Relaxed structures: Fm-3m LiBr(100) on Fm-3m BaS(100)

5 cells of LiBr(100) on 4 of BaS(100), with [031] along [011]; the film is strained by +5.0% and +5.0% in the plane and −2.9% along its normal. The learned potential PET-MAD placed the film on the substrate, for up to three pairs of terminations. DFT then relaxed up to 6 Å on each side of the interface, with the rest of the substrate held and the rest of the film rigid, and the same atoms of each slab alone.

The interface (24 Ba, 35 Br, 35 Li and 24 S atoms), relaxed in r2SCAN+rVV10:
118
Lattice="9.034 0 0 0 9.034 0 0 0 48" pbc="T T F"
S 0.002 0.002 6.518
S 4.519 0.002 6.518
Ba 2.262 2.259 6.512
Ba 6.779 2.259 6.512
S 0.002 4.519 6.518
S 4.519 4.519 6.518
Ba 2.262 6.776 6.512
Ba 6.779 6.776 6.512
S 2.26 2.264 9.644
S 6.777 2.264 9.644
S 2.26 6.781 9.644
S 6.777 6.781 9.644
Ba 0.004 0.004 9.652
Ba 4.521 0.004 9.652
Ba 0.004 4.521 9.652
Ba 4.521 4.521 9.652
S 0 0 12.86
S 4.517 0 12.86
Ba 2.259 2.259 12.86
Ba 6.775 2.259 12.86
S 0 4.517 12.86
S 4.517 4.517 12.86
Ba 2.259 6.775 12.86
Ba 6.775 6.775 12.86
Ba 0 0 16.054
Ba 4.517 0 16.054
S 2.259 2.259 16.054
S 6.775 2.259 16.054
Ba 0 4.517 16.054
Ba 4.517 4.517 16.054
S 2.259 6.775 16.054
S 6.775 6.775 16.054
S 4.514 4.516 19.147
S 4.513 0 19.285
Ba 2.244 2.245 19.251
Ba 6.785 2.247 19.252
S 9.03 4.516 19.285
Ba 2.242 6.785 19.251
Ba 6.782 6.788 19.251
S 9.031 -0.001 19.35
Ba 4.511 4.516 22.211
S 2.326 2.271 22.378
S 6.756 2.332 22.379
S 2.266 6.699 22.376
S 6.693 6.762 22.375
Ba 4.51 -0.001 22.523
Ba 9.028 4.516 22.523
Ba 9.029 9.031 22.611
Li 2.577 2.321 24.808
Li 6.701 2.587 24.81
Li 2.319 6.444 24.806
Li 6.44 6.709 24.804
Br 6.404 0.202 25.424
Br 0.195 2.617 25.427
Br 4.506 4.52 25.403
Br 8.822 6.414 25.418
Br 2.606 8.829 25.42
Li 9.02 0.002 26.059
Li 6.091 0.724 28.333
Br 3.645 1.844 28.255
Li 0.713 2.926 28.33
Br 7.169 3.662 28.255
Li 4.506 4.515 28.331
Br 1.833 5.366 28.257
Li 8.293 6.129 28.333
Br 5.35 7.181 28.257
Li 2.89 8.301 28.333
Br 9.02 9.016 28.404
Br 6.304 0.899 30.929
Li 3.593 1.802 30.929
Br 0.883 2.706 30.929
Li 7.207 3.609 30.929
Br 4.497 4.513 30.929
Li 1.787 5.416 30.929
Br 8.111 6.319 30.929
Li 5.4 7.223 30.929
Br 2.69 8.126 30.929
Li 9.014 9.03 30.929
Li 6.304 0.899 33.571
Br 3.593 1.802 33.571
Li 0.883 2.706 33.571
Br 7.207 3.609 33.571
Li 4.497 4.513 33.571
Br 1.787 5.416 33.571
Li 8.111 6.319 33.571
Br 5.4 7.223 33.571
Li 2.69 8.126 33.571
Br 9.014 9.03 33.571
Br 6.304 0.899 36.213
Li 3.593 1.802 36.213
Br 0.883 2.706 36.213
Li 7.207 3.609 36.213
Br 4.497 4.513 36.213
Li 1.787 5.416 36.213
Br 8.111 6.319 36.213
Li 5.4 7.223 36.213
Br 2.69 8.126 36.213
Li 9.014 9.03 36.213
Br 3.591 1.798 38.818
Br 7.205 3.605 38.818
Br 1.784 5.412 38.818
Br 5.398 7.218 38.818
Br 9.011 9.025 38.818
Li 6.324 0.91 38.896
Li 0.903 2.717 38.896
Li 4.517 4.524 38.896
Li 8.13 6.33 38.896
Li 2.71 8.137 38.896
Li 9.02 0 41.333
Li 3.6 1.806 41.333
Li 7.213 3.613 41.333
Li 1.793 5.42 41.333
Li 5.407 7.227 41.333
Br 6.306 0.896 41.54
Br 0.886 2.703 41.54
Br 4.499 4.51 41.54
Br 8.113 6.316 41.54
Br 2.693 8.123 41.54

The strained slab of Fm-3m LiBr(100) alone (35 Br and 35 Li atoms), relaxed in r2SCAN+rVV10:
70
Lattice="9.034 0 0 0 9.034 0 0 0 30.24" pbc="T T F"
Br 6.33 0.898 7.149
Br 2.717 8.101 7.148
Br 0.914 2.742 7.152
Br 4.51 4.524 7.155
Br 8.107 6.33 7.163
Li 3.257 1.628 7.389
Li 6.879 3.449 7.386
Li 1.539 5.312 7.372
Li 5.187 7.072 7.377
Li 8.701 8.858 7.399
Li 6.245 0.888 9.803
Li 0.807 2.715 9.776
Li 4.415 4.502 9.801
Li 8.064 6.281 9.809
Li 2.651 8.104 9.805
Br 0.005 0.006 9.874
Br 3.626 1.801 9.868
Br 7.228 3.608 9.875
Br 1.795 5.423 9.878
Br 5.408 7.229 9.88
Br 6.297 0.896 12.481
Li 3.587 1.799 12.481
Br 0.877 2.703 12.481
Li 7.201 3.606 12.481
Br 4.49 4.51 12.481
Li 1.78 5.413 12.481
Br 8.104 6.316 12.481
Li 5.394 7.22 12.481
Br 2.684 8.123 12.481
Li 9.007 9.027 12.481
Li 6.297 0.896 15.124
Br 3.587 1.799 15.124
Li 0.877 2.703 15.124
Br 7.201 3.606 15.124
Li 4.49 4.51 15.124
Br 1.78 5.413 15.124
Li 8.104 6.316 15.124
Br 5.394 7.22 15.124
Li 2.684 8.123 15.124
Br 9.007 9.027 15.124
Br 6.297 0.896 17.766
Li 3.587 1.799 17.766
Br 0.877 2.703 17.766
Li 7.201 3.606 17.766
Br 4.49 4.51 17.766
Li 1.78 5.413 17.766
Br 8.104 6.316 17.766
Li 5.394 7.22 17.766
Br 2.684 8.123 17.766
Li 9.007 9.027 17.766
Li 6.317 0.907 20.449
Br 3.584 1.795 20.371
Li 0.897 2.714 20.449
Br 7.198 3.602 20.371
Li 4.51 4.521 20.449
Br 1.778 5.409 20.371
Li 8.124 6.327 20.449
Br 5.391 7.216 20.371
Li 2.704 8.134 20.449
Br 9.005 9.022 20.371
Li 3.593 1.804 22.886
Li 7.207 3.61 22.886
Li 1.786 5.417 22.886
Li 5.4 7.224 22.886
Li 9.014 9.031 22.886
Br 6.3 0.893 23.092
Br 0.879 2.7 23.092
Br 4.493 4.507 23.092
Br 8.107 6.314 23.092
Br 2.686 8.12 23.092
